Relaxed structures from a DFT study of an O vacancy in a stack of amorphous Al2O3 between TiN(001) electrodes

They can include metastable forms and reference structures, such as a clean host or a free molecule. Learned potentials proposed many of the starting structures, and made any amorphous part.

A periodic cell (Al68N65O101Ti65), relaxed in r2SCAN:
299
Lattice="10.79 0 0 0 10.79 0 0.0712 -0.8978 25.9764" pbc="T T T"
N 6.674 0.224 0.049
N 8.292 2.718 0.028
Ti 10.276 3.112 0.019
Ti 1.206 5.699 0.03
N 0.833 7.706 0.02
N 9.119 9.351 0.04
Ti 8.696 0.62 0.066
Ti 2.067 1.439 0.086
Ti 5.499 6.502 0.067
N 7.479 6.912 0.084
Ti 9.508 7.324 0.052
Ti 2.898 8.159 0.097
Ti 7.118 8.983 0.137
Ti 0.349 9.704 0.12
Ti 4.636 10.628 0.096
Ti 1.654 3.562 2.046
N 3.737 3.977 2.044
Ti 3.328 6.047 2.014
N 8.723 0.653 2.147
Ti 10.791 1.082 2.111
N 2.073 1.486 2.105
Ti 4.144 1.906 2.062
N 6.226 2.317 2.084
Ti 8.305 2.73 2.134
N 10.372 3.146 2.083
Ti 5.815 4.392 2.1
N 7.883 4.801 2.108
Ti 9.951 5.206 2.087
N 1.247 5.632 2.071
N 5.403 6.467 2.114
N 9.548 7.287 2.14
Ti 0.846 7.696 2.125
N 2.907 8.124 2.124
Ti 4.982 8.548 2.1
N 7.058 8.958 2.135
Ti 2.492 10.196 2.09
N 4.569 10.622 2.118
Ti 6.647 0.254 2.151
Ti 7.468 6.871 2.155
Ti 9.14 9.358 2.176
N 0.422 9.778 2.152
N 10.788 1.073 4.223
Ti 2.071 1.488 4.193
N 4.151 1.907 4.203
Ti 6.228 2.321 4.23
N 8.302 2.731 4.223
Ti 10.373 3.151 4.2
N 1.659 3.563 4.195
Ti 3.732 3.979 4.194
N 5.807 4.392 4.202
Ti 7.88 4.802 4.234
N 9.96 5.218 4.203
Ti 1.256 5.639 4.208
N 3.317 6.049 4.198
Ti 5.377 6.462 4.209
Ti 2.906 8.121 4.21
N 4.981 8.542 4.205
Ti 0.421 9.78 4.24
N 2.49 10.202 4.21
Ti 4.553 10.625 4.212
N 6.643 0.244 4.25
Ti 8.725 0.662 4.259
N 7.471 6.881 4.25
Ti 9.552 7.286 4.262
N 0.827 7.706 4.252
Ti 7.055 8.956 4.264
N 9.128 9.371 4.279
N 4.555 -0.17 6.311
Ti 10.79 1.078 6.343
N 2.071 1.489 6.301
Ti 4.138 1.921 6.332
N 6.223 2.318 6.306
Ti 8.302 2.728 6.33
N 10.377 3.155 6.344
Ti 1.665 3.577 6.334
N 3.727 3.978 6.29
Ti 5.779 4.389 6.303
N 7.884 4.811 6.327
Ti 9.986 5.234 6.317
N 1.245 5.639 6.323
N 5.385 6.467 6.313
N 2.897 8.122 6.333
Ti 4.968 8.539 6.318
N 7.049 8.956 6.343
N 0.411 9.784 6.347
Ti 2.48 10.204 6.336
Ti 6.637 0.225 6.351
N 8.715 0.659 6.368
Ti 3.31 6.032 6.372
Ti 7.469 6.9 6.36
N 9.544 7.295 6.367
Ti 0.825 7.701 6.376
Ti 9.128 9.371 6.378
Ti 4.476 -0.235 8.342
Ti 1.995 1.432 8.336
Ti 6.29 2.395 8.321
Ti 3.796 3.976 8.332
Ti 7.889 4.763 8.349
Ti 5.385 6.461 8.343
Ti 8.8 0.729 8.409
Ti 10.293 3.192 8.429
N 5.816 4.389 8.436
N 9.951 5.245 8.415
Ti 1.208 5.665 8.36
Ti 9.554 7.237 8.385
Ti 2.939 8.186 8.407
N 4.969 8.541 8.443
Ti 6.964 8.946 8.366
Ti 0.457 9.793 8.383
N 6.628 0.242 8.539
N 10.787 1.078 8.505
N 4.143 1.908 8.508
N 8.304 2.741 8.503
N 1.644 3.585 8.505
N 2.466 10.211 8.488
N 3.343 6.042 8.591
N 7.462 6.876 8.61
N 9.129 9.357 8.59
N 0.809 7.697 8.662
Al 6.561 0.36 10.421
Al 4.12 1.907 10.434
Al 1.627 3.529 10.445
O 4.644 -0.049 10.469
O 2.182 1.624 10.476
O 6.082 2.234 10.481
O 10.599 3.575 10.516
O 3.51 3.903 10.458
Al 3.513 5.915 10.511
Al 7.202 6.832 10.507
O 7.202 8.825 10.516
O 8.502 0.36 10.592
O 7.855 5.011 10.62
O 5.392 6.427 10.625
O 2.814 8.106 10.558
Al 9.121 9.332 10.575
O 0.278 9.62 10.607
Al 0.901 7.788 10.706
O 1.552 5.821 10.764
O 9.655 7.5 10.866
Al 1.213 0.244 11.178
Al 6.817 3.654 11.308
Al 9.356 4.355 11.44
Al 3.767 9.386 11.361
O 8.339 2.906 11.942
O 10.712 1.137 12.034
Al 8.899 1.204 12.118
O 6.613 0.06 12.197
O 4.336 1.904 12.241
O 2.466 10.298 12.213
O 1.647 3.474 12.272
O 3.562 6.033 12.33
Al 6.849 9.014 12.338
O 7.261 7.112 12.37
O 5.039 8.614 12.421
Al 5.336 6.465 12.527
O 8.727 9.201 12.522
O 5.95 4.59 12.567
Al 1.814 5.941 12.582
Al 9.197 7.29 12.733
O 0.912 7.538 12.694
O 9.743 5.452 12.829
Al 3.097 2.792 12.995
Al 0.594 2.287 13.138
Al 5.507 0.945 13.221
O 8.865 0.668 13.848
O 2.05 1.607 13.837
Al 2.626 -0.196 14.078
O 4.455 -0.112 14.103
O 6.366 2.152 14.082
Al 5.709 3.707 14.064
O 1.458 5.127 14.083
O 10.126 2.966 14.167
O 3.906 3.676 14.276
O 5.183 7.003 14.291
Al 8.601 9.705 14.334
Al 10.577 4.701 14.437
Al 1.23 8.224 14.404
O 2.929 8.735 14.37
Al 4.732 8.814 14.37
O 9.267 7.985 14.547
O 6.779 9.428 14.478
O 0.789 10.018 14.646
Al 9.114 1.708 15.264
O 6.285 4.749 15.379
Al 2.637 4.058 15.494
O 9.445 5.49 15.544
Al 4.959 5.951 15.623
O 2.685 0.475 15.974
O 3.227 5.648 15.965
Al 10.102 7.193 16.002
O 8.4 -0.165 16.13
O 0.965 3.911 16.059
Al 0.975 0.092 16.15
Al 7.968 4.742 16.177
Al 6.465 10.074 16.221
O 8.126 2.893 16.273
O 4.924 9.078 16.27
O 10.563 1.415 16.372
O 5.825 1 16.619
Al 4.037 1.303 16.742
O 3.497 3.03 16.866
Al 1.968 6.169 17.097
O 5.2 6.53 17.237
Al 0.367 2.849 17.28
O 9.878 8.55 17.258
Al 6.826 2.255 17.402
Al 4.256 8.029 17.525
O 7.758 5.664 17.59
O 2.501 7.802 17.627
O 0.295 6.507 17.673
O 7.063 9.412 17.837
Al 8.792 9.843 17.754
O 1.086 10.17 17.787
O 5.989 3.624 18.136
Al 0.766 8.38 18.073
Al 6.196 5.42 18.22
O 3.857 0.741 18.394
O 1.542 2.166 18.408
O 10.092 3.76 18.376
O 1.996 4.904 18.355
Al 2.892 3.407 18.6
Al 2.112 0.514 18.666
O 7.909 1.491 18.69
Al 0.231 5.249 19.087
O 4.788 8.091 19.197
Al 8.925 2.834 19.346
Al 6.33 8.884 19.36
O 9.288 9.95 19.502
O 5.464 5.489 19.821
O 0.5 8.292 19.84
O 9.659 6.163 19.988
O 5.76 1.899 20.116
O 3.757 3.269 20.122
O 7.764 3.882 20.126
O 5.776 -0.483 20.17
Al 4.342 0.739 20.218
Al 7.011 0.769 20.188
Al 5.719 3.669 20.17
O 7.562 7.977 20.172
Al 9.453 8.009 20.217
O 2.503 0.215 20.276
O 10.011 1.94 20.424
Al 4.518 6.837 20.514
O 0.9 4.46 20.618
O 2.794 6.73 20.667
Al 9.67 0.233 20.922
Al 8.662 5.119 21.032
Al 1.728 8.027 21.13
Al 0.192 3.043 21.511
O 8 0.347 21.57
O 5.372 7.562 21.872
O 0.183 0.03 22.019
Al 2.037 0.37 21.971
O 3.995 1.095 21.993
O 1.735 2.309 22.044
Al 3.783 3.09 22.039
O 5.574 3.706 21.996
Al 1.634 5.392 21.963
Al 7.292 7.691 21.967
O 9.185 8.19 21.981
O 9.655 4.095 22.068
O 7.501 5.911 22.054
O 2.382 9.308 22.097
O 0.833 6.941 22.221
O 3.227 4.83 22.449
Al 6.613 4.685 23.065
Al 10.359 7.669 23.218
Al 7.416 -0.204 23.276
O 6.849 8.822 23.333
O 0.951 4.409 23.557
Al 5.076 8.153 23.598
Al 4.431 0.877 23.79
O 6.219 0.967 23.828
O 3.569 2.643 23.848
Al 9.784 4.499 23.846
Al 10.735 0.127 23.88
O 1.991 0.351 23.859
O 10.684 2.017 23.917
Al 1.63 2.642 23.913
Al 3.735 5.635 23.917
O 5.489 5.725 23.939
O 3.313 7.399 23.859
Al 2.466 9.195 23.902
O 4.302 9.775 23.905
O 8.976 -0.225 24.016
O 7.972 4.054 23.991
O 9.659 6.299 24.006
O 0.513 8.98 24.002
N 3.383 5.17 25.71
N 4.236 0.975 25.834
N 10.02 4.298 25.829
N 5.135 7.711 25.816
N 10.86 0.148 25.932
N 1.729 2.655 25.859
N 5.884 3.493 25.927
N 2.541 9.275 25.898
Ti 6.376 1.409 25.959
Ti 3.899 3.062 25.955
Ti 7.886 3.88 25.967

A periodic cell (Al68N65O101Ti65), relaxed in r2SCAN:
299
Lattice="10.79 0 0 0 10.79 0 0.0712 -0.8978 25.9764" pbc="T T T"
N 6.674 0.218 0.031
N 8.286 2.717 0.017
Ti 7.793 4.781 0.031
Ti 1.196 5.684 0.022
N 0.827 7.696 0.008
N 9.116 9.356 0.045
Ti 8.694 0.626 0.053
Ti 2.07 1.408 0.092
Ti 10.268 3.111 0.06
Ti 5.487 6.516 0.079
N 7.471 6.919 0.088
Ti 9.507 7.332 0.07
Ti 2.898 8.148 0.092
Ti 0.347 9.698 0.11
Ti 4.64 10.61 0.089
Ti 7.113 8.979 0.152
Ti 1.652 3.569 2.037
Ti 3.318 6.056 2.012
Ti 6.646 0.274 2.148
N 8.719 0.674 2.145
Ti 10.786 1.095 2.099
N 2.07 1.501 2.112
Ti 4.14 1.921 2.062
N 6.22 2.334 2.09
Ti 8.296 2.748 2.132
N 10.365 3.163 2.093
N 3.73 3.989 2.051
Ti 5.801 4.408 2.099
N 7.876 4.819 2.128
Ti 9.948 5.228 2.087
N 1.241 5.643 2.07
N 5.395 6.482 2.123
Ti 0.84 7.712 2.119
N 2.901 8.138 2.123
Ti 4.975 8.562 2.108
N 7.056 8.977 2.147
Ti 2.486 10.214 2.08
N 4.566 10.638 2.117
Ti 7.463 6.89 2.163
N 9.545 7.309 2.153
Ti 9.14 9.384 2.179
N 0.418 9.796 2.151
Ti 4.547 -0.122 4.216
N 10.782 1.117 4.23
Ti 2.067 1.528 4.199
N 4.146 1.949 4.215
Ti 6.22 2.362 4.245
N 8.295 2.772 4.243
Ti 10.371 3.193 4.205
N 1.656 3.604 4.206
Ti 3.727 4.018 4.207
N 5.802 4.431 4.226
Ti 7.878 4.841 4.248
N 9.956 5.259 4.22
Ti 1.249 5.678 4.216
N 3.312 6.088 4.205
Ti 5.375 6.497 4.221
Ti 2.898 8.166 4.219
N 4.978 8.583 4.208
Ti 0.416 9.828 4.248
N 2.484 10.246 4.214
N 6.639 0.288 4.258
Ti 8.72 0.709 4.269
N 7.469 6.923 4.263
Ti 9.549 7.328 4.276
N 0.821 7.749 4.262
Ti 7.052 9.001 4.273
N 9.124 9.417 4.288
N 4.547 -0.102 6.316
N 2.062 1.563 6.321
N 6.217 2.378 6.327
N 3.726 4.039 6.314
N 7.883 4.873 6.349
N 1.245 5.705 6.331
N 5.388 6.529 6.321
N 2.896 8.192 6.311
Ti 4.971 8.608 6.316
Ti 6.631 0.3 6.367
N 8.708 0.729 6.384
Ti 10.781 1.149 6.368
Ti 4.131 1.985 6.358
Ti 8.292 2.796 6.37
N 10.373 3.225 6.363
Ti 1.667 3.652 6.367
Ti 5.78 4.441 6.354
Ti 9.986 5.304 6.351
Ti 3.312 6.092 6.386
Ti 7.469 6.964 6.376
N 9.538 7.365 6.383
Ti 0.812 7.762 6.395
N 7.045 9.024 6.351
Ti 9.122 9.443 6.396
N 0.404 9.855 6.357
Ti 2.467 10.279 6.356
Ti 4.469 -0.138 8.348
Ti 5.412 6.541 8.338
Ti 2.96 8.301 8.326
Ti 8.771 0.821 8.426
Ti 1.998 1.52 8.368
Ti 6.266 2.425 8.357
Ti 10.307 3.267 8.431
Ti 3.812 4.055 8.361
Ti 7.898 4.858 8.374
Ti 1.203 5.755 8.377
Ti 9.533 7.331 8.413
N 4.962 8.627 8.429
Ti 6.939 9.059 8.366
Ti 0.427 9.935 8.383
N 10.773 1.18 8.542
N 5.829 4.458 8.548
N 9.954 5.33 8.471
N 2.453 10.299 8.522
N 6.615 0.317 8.603
N 4.122 1.98 8.557
N 8.296 2.83 8.569
N 1.657 3.688 8.559
N 3.366 6.156 8.599
N 7.446 6.994 8.623
N 0.813 7.816 8.746
N 9.104 9.473 8.663
O 4.566 0.035 10.538
Al 6.532 0.315 10.544
Al 4.078 1.924 10.52
O 6.05 2.201 10.513
Al 1.661 3.763 10.468
Al 3.495 6.36 10.465
Al 7.308 7.064 10.525
O 2.139 1.78 10.568
O 3.584 3.862 10.588
O 7.852 5.144 10.638
Al 1.067 8.112 10.587
O 2.938 8.199 10.64
O 7.048 9.105 10.639
Al 9.012 9.482 10.62
O 10.67 3.713 10.745
O 1.677 5.761 10.67
O 5.385 6.655 10.682
O 0.269 9.787 10.699
O 8.496 0.5 10.755
O 9.185 7.577 10.812
Al 6.838 3.691 11.022
Al 1.201 0.434 11.287
Al 9.309 4.468 11.484
Al 3.761 9.557 11.501
O 8.285 3.038 11.983
O 0.067 1.414 12.245
Al 9.017 1.397 12.197
O 5.815 4.511 12.336
O 3.564 5.907 12.301
O 0.913 7.612 12.287
O 2.461 -0.305 12.37
O 6.384 0.137 12.372
O 4.245 2.155 12.352
Al 3.8 3.947 12.396
Al 1.691 5.93 12.524
Al 5.425 6.462 12.489
O 7.154 7.248 12.48
O 1.856 4.01 12.566
Al 6.825 9.193 12.628
O 8.72 9.326 12.553
Al 9.094 7.421 12.658
O 4.909 8.805 12.71
O 9.55 5.625 12.852
Al 0.878 2.658 13.227
Al 5.279 1.093 13.362
O 8.969 0.804 13.927
Al 6.019 3.672 13.909
Al 0.871 8.168 14.007
O 10.254 3.354 14.111
O 6.401 2.088 14.207
O 4.253 3.939 14.216
O 4.992 6.796 14.23
O 9.837 8.004 14.247
Al 2.392 -0.056 14.276
O 2.071 1.997 14.318
O 1.02 6.15 14.251
Al 4.297 8.418 14.383
O 2.594 8.66 14.368
Al 9.042 9.738 14.367
Al 10.322 5.175 14.458
O 0.601 10.043 14.466
O 4.225 0.254 14.571
O 7.174 9.412 14.591
Al 9.399 2.055 15.064
O 6.538 4.835 15.09
Al 2.792 3.424 15.352
Al 4.809 5.473 15.361
O 3.145 5.203 15.812
O 9.343 5.361 15.925
O 1.149 3.95 16.121
O 4.823 8.795 16.12
Al 6.363 9.759 16.119
Al 0.456 -0.194 16.168
O 2.32 0.178 16.202
O 10.602 1.504 16.248
O 8.226 2.764 16.163
O 9.438 10.037 16.192
Al 7.774 4.5 16.288
Al 4.059 0.851 16.428
O 5.962 0.669 16.564
O 3.641 2.626 16.737
Al 1.91 5.521 16.961
O 5.106 6.163 16.991
Al 6.933 1.998 17.203
Al 0.484 2.775 17.241
O 2.428 7.368 17.385
Al 4.178 7.63 17.359
O 6.302 3.607 17.531
O 7.184 9.244 17.634
O 7.706 5.689 17.679
Al 9.389 6.165 17.653
O 0.404 6.108 17.791
Al 8.954 9.523 17.79
O 0.867 9.762 17.765
O 9.643 7.907 17.985
Al 6.077 5.257 18.129
O 3.92 0.48 18.195
Al 0.856 7.979 18.16
Al 2.146 0.186 18.342
O 1.568 1.894 18.303
O 10.167 3.623 18.384
O 2.131 4.516 18.438
Al 3.004 2.976 18.503
O 7.992 1.367 18.577
O 4.919 7.808 18.943
Al 6.367 8.747 19.17
Al 8.965 2.682 19.329
Al 0.497 4.905 19.256
O 9.294 9.888 19.515
O 5.414 5.223 19.73
O 9.625 5.913 19.734
O 5.793 -0.61 19.944
O 5.846 1.802 19.907
O 0.566 8.081 19.898
Al 7.055 0.606 20.042
O 7.742 3.748 20.05
O 7.584 7.871 20.045
O 2.512 0.086 20.07
Al 4.333 0.657 20.052
O 3.813 2.972 20.068
Al 9.493 7.955 20.053
Al 5.79 3.509 20.323
O 2.871 6.736 20.432
Al 4.569 6.703 20.403
O 9.954 1.864 20.524
O 0.887 4.266 20.807
Al 9.659 0.136 20.933
Al 8.649 4.997 20.97
Al 1.822 7.888 21.151
O 7.954 0.231 21.504
O 5.394 7.491 21.735
Al 2.087 0.265 21.82
Al 0.077 2.802 21.835
O 9.226 8.019 21.844
O 0.226 -0.085 21.948
O 4.023 0.955 21.883
O 7.462 5.815 21.941
Al 7.316 7.617 21.857
O 1.818 2.214 22.003
Al 3.68 2.949 21.996
O 5.553 3.6 22.051
O 9.599 4.071 22.103
O 2.421 9.238 22.061
Al 1.511 5.172 22.178
O 0.922 6.818 22.256
O 3.203 4.766 22.427
Al 6.593 4.661 23.076
Al 7.406 -0.267 23.239
Al 10.387 7.613 23.156
O 6.855 8.749 23.224
Al 5.089 8.085 23.506
O 10.686 1.965 23.631
O 0.906 4.286 23.622
Al 4.456 0.805 23.735
Al 10.749 0.047 23.819
O 1.995 0.326 23.805
O 6.23 0.919 23.784
O 3.596 2.535 23.802
O 3.337 7.369 23.808
Al 1.692 2.437 23.918
Al 9.706 4.51 23.885
Al 3.741 5.606 23.89
O 5.494 5.774 23.884
Al 2.486 9.17 23.881
O 4.328 9.719 23.87
O 8.98 -0.272 23.952
O 7.931 4.054 24.009
O 9.645 6.298 23.987
O 0.517 8.933 23.954
N 3.379 5.15 25.677
N 4.238 0.952 25.822
N 1.709 2.611 25.823
N 9.999 4.294 25.83
N 5.127 7.692 25.842
N 10.857 0.156 25.87
N 5.871 3.493 25.922
N 2.543 9.258 25.87
Ti 6.372 1.4 25.96
Ti 3.901 3.039 25.956

A periodic cell (Al68N65O101Ti65, net moment 1 μB), relaxed in r2SCAN:
299
Lattice="10.79 0 0 0 10.79 0 0.0712 -0.8978 25.9764" pbc="T T T"
N 6.672 0.214 0.044
N 8.286 2.718 0.024
Ti 10.273 3.11 0.049
Ti 7.795 4.78 0.028
Ti 1.199 5.693 0.019
N 0.828 7.699 0.019
Ti 8.694 0.623 0.052
Ti 2.073 1.407 0.086
Ti 5.485 6.519 0.083
N 7.471 6.921 0.098
Ti 9.504 7.335 0.064
Ti 2.907 8.153 0.097
N 9.114 9.356 0.055
Ti 0.349 9.699 0.109
Ti 4.636 10.603 0.093
Ti 7.104 8.979 0.159
Ti 1.652 3.57 2.04
Ti 3.318 6.055 2.019
N 8.72 0.673 2.147
Ti 10.786 1.095 2.103
N 2.069 1.502 2.11
Ti 4.141 1.922 2.068
N 6.221 2.333 2.093
Ti 8.298 2.747 2.136
N 10.366 3.163 2.09
N 3.73 3.989 2.053
Ti 5.803 4.406 2.109
N 7.877 4.818 2.129
Ti 9.949 5.228 2.09
N 1.241 5.644 2.071
N 5.396 6.481 2.129
Ti 0.839 7.712 2.126
N 2.901 8.138 2.128
Ti 4.975 8.561 2.124
Ti 2.483 10.214 2.086
N 4.565 10.637 2.121
Ti 6.647 0.274 2.157
Ti 7.465 6.889 2.17
N 9.545 7.309 2.153
N 7.056 8.977 2.153
Ti 9.141 9.383 2.186
N 0.418 9.796 2.153
Ti 4.546 -0.122 4.223
N 10.782 1.116 4.231
Ti 2.066 1.528 4.202
N 4.145 1.948 4.217
Ti 6.221 2.36 4.249
N 8.296 2.771 4.243
Ti 10.372 3.194 4.207
N 1.655 3.604 4.208
Ti 3.725 4.017 4.21
N 5.802 4.43 4.226
N 9.956 5.26 4.222
Ti 1.249 5.678 4.221
N 3.311 6.088 4.21
Ti 5.374 6.498 4.227
Ti 2.897 8.165 4.227
N 4.977 8.583 4.218
N 2.483 10.246 4.217
N 6.639 0.287 4.262
Ti 8.72 0.709 4.272
Ti 7.879 4.841 4.252
N 7.468 6.922 4.267
Ti 9.547 7.328 4.28
N 0.82 7.749 4.266
Ti 7.052 9.001 4.28
N 9.123 9.416 4.293
Ti 0.416 9.828 4.252
N 4.546 -0.103 6.321
N 2.061 1.563 6.323
N 6.217 2.378 6.33
N 3.725 4.04 6.319
Ti 5.779 4.441 6.344
N 7.882 4.874 6.35
N 1.242 5.705 6.338
N 5.386 6.528 6.328
N 2.893 8.192 6.319
Ti 4.969 8.607 6.319
Ti 6.631 0.299 6.369
N 8.708 0.729 6.389
Ti 10.78 1.15 6.365
Ti 4.13 1.984 6.356
Ti 8.294 2.796 6.366
N 10.372 3.226 6.364
Ti 1.664 3.652 6.367
Ti 9.984 5.304 6.351
Ti 3.308 6.092 6.388
Ti 7.469 6.964 6.379
N 9.536 7.365 6.39
Ti 0.809 7.763 6.396
N 7.044 9.024 6.358
Ti 9.122 9.444 6.399
N 0.402 9.854 6.362
Ti 2.465 10.277 6.356
Ti 5.407 6.542 8.345
Ti 2.951 8.299 8.338
Ti 4.467 -0.139 8.353
Ti 8.772 0.821 8.431
Ti 1.997 1.519 8.37
Ti 6.267 2.426 8.359
Ti 10.307 3.269 8.445
Ti 3.809 4.052 8.365
Ti 7.887 4.856 8.376
Ti 1.201 5.757 8.387
Ti 9.529 7.333 8.425
N 4.958 8.626 8.43
Ti 6.937 9.059 8.375
Ti 0.428 9.926 8.394
N 10.773 1.177 8.533
N 4.124 1.978 8.548
N 5.822 4.459 8.518
N 9.949 5.333 8.464
N 2.452 10.298 8.514
N 6.615 0.317 8.598
N 8.295 2.829 8.558
N 1.661 3.687 8.551
N 3.361 6.153 8.596
N 7.441 6.992 8.62
N 9.103 9.476 8.651
N 0.809 7.815 8.755
O 4.567 0.027 10.525
Al 6.535 0.307 10.547
O 2.144 1.763 10.542
Al 4.079 1.918 10.519
O 6.052 2.205 10.504
Al 1.655 3.74 10.477
Al 3.486 6.354 10.467
Al 7.3 7.059 10.532
O 10.649 3.682 10.642
O 3.583 3.867 10.569
O 7.832 5.122 10.612
Al 1.05 8.088 10.631
O 2.927 8.193 10.639
O 7.056 9.105 10.616
Al 9.013 9.484 10.621
O 8.5 0.504 10.744
O 1.65 5.791 10.655
O 5.376 6.649 10.672
O 0.272 9.783 10.682
O 9.194 7.573 10.776
Al 6.832 3.678 11.077
Al 1.214 0.417 11.29
Al 9.313 4.447 11.419
Al 3.768 9.542 11.503
O 8.303 3.03 11.965
O 0.088 1.416 12.227
Al 9.04 1.394 12.195
O 4.24 2.155 12.339
O 5.8 4.513 12.345
O 3.545 5.904 12.29
O 0.873 7.621 12.346
O 2.478 -0.307 12.353
O 6.371 0.121 12.362
Al 3.781 3.947 12.393
O 1.829 3.976 12.476
Al 1.671 5.946 12.511
Al 5.404 6.5 12.496
O 7.165 7.24 12.457
O 8.736 9.322 12.527
Al 9.143 7.415 12.63
Al 6.844 9.186 12.647
O 4.926 8.757 12.685
O 9.595 5.602 12.759
Al 0.917 2.624 13.244
Al 5.263 1.078 13.358
O 8.969 0.793 13.906
Al 5.965 3.673 13.926
O 10.27 3.306 14.082
O 6.376 2.091 14.184
O 4.208 3.958 14.211
O 1.041 6.052 14.221
O 4.976 6.804 14.241
Al 0.842 8.103 14.209
Al 2.388 -0.143 14.277
O 2.116 2.021 14.334
O 9.769 7.958 14.25
O 2.607 8.681 14.338
Al 10.334 5.111 14.352
Al 4.311 8.447 14.395
Al 9.074 9.727 14.362
O 0.555 10.052 14.437
O 4.238 0.19 14.547
O 7.169 9.412 14.575
Al 9.428 2.013 15.067
O 6.512 4.818 15.1
Al 2.802 3.423 15.401
Al 4.821 5.499 15.401
O 9.285 5.346 15.734
O 3.187 5.186 15.91
O 8.232 2.727 16.133
O 1.157 3.942 16.135
O 4.83 8.799 16.133
Al 6.365 9.772 16.114
Al 0.461 -0.239 16.175
O 2.32 0.141 16.163
O 9.401 10.065 16.191
O 10.633 1.491 16.253
Al 7.771 4.452 16.273
Al 4.034 0.817 16.449
O 5.947 0.682 16.559
O 3.652 2.608 16.784
Al 1.885 5.549 16.983
O 5.192 6.205 17.009
Al 6.937 1.996 17.198
Al 9.41 6.346 17.231
Al 0.485 2.773 17.259
Al 4.199 7.633 17.385
O 6.385 3.643 17.529
O 2.472 7.33 17.466
O 7.819 5.704 17.622
O 7.166 9.275 17.645
O 0.312 6.089 17.74
Al 8.94 9.577 17.809
O 0.82 9.876 17.845
O 9.567 7.935 17.993
Al 0.825 8.031 17.987
Al 6.187 5.306 18.139
O 3.907 0.381 18.201
O 1.591 1.922 18.33
Al 2.124 0.213 18.402
O 10.148 3.601 18.389
Al 2.977 3.053 18.541
O 2.066 4.56 18.471
O 7.983 1.373 18.579
O 4.918 7.828 18.975
Al 6.38 8.753 19.183
Al 8.958 2.685 19.332
Al 0.386 4.952 19.262
O 9.246 9.911 19.532
O 5.468 5.242 19.721
O 0.588 8.06 19.795
O 5.828 1.8 19.887
O 9.686 5.934 19.934
O 5.809 -0.615 19.99
Al 7.061 0.616 20.045
O 7.577 7.84 20.046
Al 9.511 7.855 20.021
O 2.522 0.129 20.114
Al 4.345 0.619 20.053
O 3.825 3.043 20.086
O 7.745 3.748 20.079
Al 5.786 3.515 20.317
Al 4.582 6.697 20.396
O 9.954 1.856 20.523
O 2.891 6.684 20.518
O 0.875 4.25 20.801
Al 9.652 0.127 20.937
Al 8.658 4.983 21.023
Al 1.804 7.887 21.086
O 7.949 0.272 21.528
O 5.405 7.484 21.735
Al 2.083 0.271 21.845
Al 0.091 2.809 21.796
O 9.229 8.057 21.838
O 4.044 0.971 21.897
Al 7.34 7.623 21.853
O 0.219 -0.066 21.969
O 1.821 2.218 22.03
Al 3.697 2.956 22
O 7.475 5.821 21.986
O 2.404 9.225 22.046
O 5.566 3.6 22.056
O 9.593 4.023 22.144
Al 1.534 5.194 22.134
O 0.916 6.833 22.234
O 3.209 4.752 22.451
Al 6.595 4.662 23.085
Al 10.387 7.617 23.132
Al 7.411 -0.248 23.232
O 6.849 8.77 23.216
Al 5.078 8.128 23.429
O 0.929 4.321 23.633
Al 4.454 0.814 23.733
O 10.702 1.973 23.684
Al 10.752 0.058 23.825
O 2.005 0.301 23.815
O 6.231 0.924 23.815
O 3.6 2.539 23.821
O 3.357 7.38 23.823
Al 1.689 2.492 23.92
Al 9.725 4.508 23.89
Al 3.744 5.611 23.893
O 5.495 5.755 23.915
Al 2.473 9.162 23.866
O 4.324 9.727 23.869
O 8.978 -0.262 23.972
O 7.933 4.062 24.033
O 9.657 6.303 23.993
O 0.511 8.929 23.965
N 3.381 5.154 25.69
N 4.238 0.952 25.839
N 1.715 2.618 25.836
N 10.004 4.296 25.839
N 10.858 0.153 25.885
N 5.872 3.489 25.937
N 5.121 7.685 25.902
N 2.545 9.257 25.877
Ti 6.372 1.394 25.957
Ti 3.903 3.04 25.957
